Relaxed structures from a DFT study of these cases:
- perovskite CaTiO3 with 6 Sn for Ti in 8 formula units; one quasi-random cell, stress-free
- perovskite CaSnO3; stress-free

They can include metastable forms, forms that only their symmetry keeps from distorting, and reference structures, such as a clean host or a free molecule. Many lattices were held, and may come from another functional. Learned potentials proposed many of the starting structures, and made any amorphous part.

A crystal, started in the perovskite structure (8 Ca, 24 O, 6 Sn and 2 Ti atoms), loosely relaxed in PBEsol with the lattice free:
40
Lattice="7.8327 -0.0063 -0.1215 -0.0063 7.8114 0.0095 -0.1216 0.0096 7.866" pbc="T T T"
Ca 7.529 7.733 0.017
Ca 3.81 7.764 0.216
O 1.679 7.808 1.313
O 7.8 2.412 1.407
O 7.742 5.483 1.442
O 5.37 3.978 1.612
Sn 5.853 1.966 1.846
Sn 1.936 1.958 1.916
Sn 1.935 5.86 1.91
Ti 5.872 5.855 1.959
O 6.323 7.758 2.063
O 3.959 6.255 2.219
O 3.909 1.504 2.299
O 2.195 3.919 2.527
Ca 0.072 3.967 3.643
Ca 4.187 3.976 3.713
O 6.241 2.385 3.819
O 6.162 5.544 3.756
O 1.478 1.486 3.871
O 1.505 6.307 3.871
Ca 3.641 7.763 4.024
Ca 7.557 7.759 4.052
O 5.55 7.764 5.303
O 3.828 2.421 5.39
O 3.89 5.512 5.428
O 1.285 3.918 5.587
Sn 1.874 1.957 5.847
Sn 5.791 1.961 5.778
Sn 1.874 5.869 5.846
Ti 5.76 5.9 5.9
O 7.685 6.237 6.102
O 2.467 7.815 6.12
O 6.023 3.981 6.225
O -0.084 1.509 6.309
Ca 4.005 3.945 7.532
O 5.333 1.561 7.739
Ca 0.095 3.958 7.666
O 5.421 6.222 7.688
O 2.261 2.433 7.824
O 2.237 5.42 7.815

A crystal, started in the perovskite structure (Ca4Sn3TiO12), relaxed in PBEsol with the lattice free:
{"group": "P2_1", "cell": {"a": 7.833, "b": 7.836, "c": 7.84, "beta": 91.72}, "sites": [["Ca", "2a", 0.211, 0.5054, 0.775], ["Ca", "2a", 0.2235, 0.5051, 0.2756], ["Ca", "2a", 0.26, 0.0012, 0.2105], ["Ca", "2a", 0.281, 0, 0.7352], ["O", "2a", 0.0354, 0.0016, 0.5705], ["O", "2a", 0.0456, 0.2019, 0.2439], ["O", "2a", 0.0478, 0.796, 0.2428], ["O", "2a", 0.0532, 0.4933, 0.029], ["O", "2a", 0.2402, 0.1993, 0.9551], ["O", "2a", 0.2412, 0.7941, 0.9534], ["O", "2a", 0.2508, 0.3124, 0.5531], ["O", "2a", 0.2513, 0.6949, 0.5525], ["O", "2a", 0.419, 0.0024, 0.4649], ["O", "2a", 0.4486, 0.3125, 0.2473], ["O", "2a", 0.4506, 0.6914, 0.2477], ["O", "2a", 0.4693, 0.5005, 0.9245], ["Sn", "2a", 0.0005, 0.252, 0.5007], ["Sn", "2a", 0.4988, 0.2506, 0.9999], ["Sn", "2a", 0.4991, 0.2526, 0.5], ["Ti", "2a", 0.0031, 0.2635, 0.0031]]}

A crystal, started in the perovskite structure (Ca4Sn3TiO12), relaxed in r2SCAN+rVV10 with the lattice free:
{"group": "P2_1", "cell": {"a": 7.828, "b": 7.823, "c": 7.831, "beta": 91.64}, "sites": [["Ca", "2a", 0.2201, 0.0006, 0.765], ["Ca", "2a", 0.2394, 0.0013, 0.2879], ["Ca", "2a", 0.2758, 0.5046, 0.2248], ["Ca", "2a", 0.2876, 0.5046, 0.7255], ["O", "2a", 0.0301, 0.5007, 0.5723], ["O", "2a", 0.0489, 0.6936, 0.2522], ["O", "2a", 0.0506, 0.3102, 0.2525], ["O", "2a", 0.0774, 0.0022, 0.0349], ["O", "2a", 0.2487, 0.6963, 0.9485], ["O", "2a", 0.2492, 0.3096, 0.9476], ["O", "2a", 0.2582, 0.7933, 0.5466], ["O", "2a", 0.259, 0.202, 0.5451], ["O", "2a", 0.4486, 0.4943, 0.4713], ["O", "2a", 0.4523, 0.7949, 0.2565], ["O", "2a", 0.4542, 0.2037, 0.2554], ["O", "2a", 0.4646, 0.0015, 0.9332], ["Sn", "2a", 0.0007, 0.2524, 0], ["Sn", "2a", 0.001, 0.2508, 0.5], ["Sn", "2a", 0.4997, 0.2518, 0.9994], ["Ti", "2a", 0.4974, 0.2625, 0.4972]]}

A crystal, started in the perovskite structure (Ca4Sn3TiO12), relaxed in LDA with the lattice free:
{"group": "P2_1", "cell": {"a": 7.761, "b": 7.74, "c": 7.767, "beta": 91.87}, "sites": [["Ca", "2a", 0.2177, 0.0002, 0.7655], ["Ca", "2a", 0.2396, 0.0012, 0.2912], ["Ca", "2a", 0.2779, 0.5042, 0.2242], ["Ca", "2a", 0.2905, 0.5044, 0.7241], ["O", "2a", 0.0312, 0.5007, 0.5771], ["O", "2a", 0.0506, 0.6904, 0.2524], ["O", "2a", 0.0523, 0.3131, 0.2529], ["O", "2a", 0.0828, 0.0022, 0.0357], ["O", "2a", 0.2486, 0.694, 0.9461], ["O", "2a", 0.249, 0.3126, 0.9459], ["O", "2a", 0.2589, 0.7958, 0.5473], ["O", "2a", 0.2598, 0.1998, 0.5461], ["O", "2a", 0.4471, 0.4958, 0.4714], ["O", "2a", 0.4513, 0.797, 0.2569], ["O", "2a", 0.453, 0.2023, 0.2561], ["O", "2a", 0.4642, 0.0016, 0.9281], ["Sn", "2a", 0.0007, 0.2523, 0], ["Sn", "2a", 0.001, 0.2507, 0.5001], ["Sn", "2a", 0.4996, 0.2519, 0.9995], ["Ti", "2a", 0.4978, 0.2606, 0.4976]]}
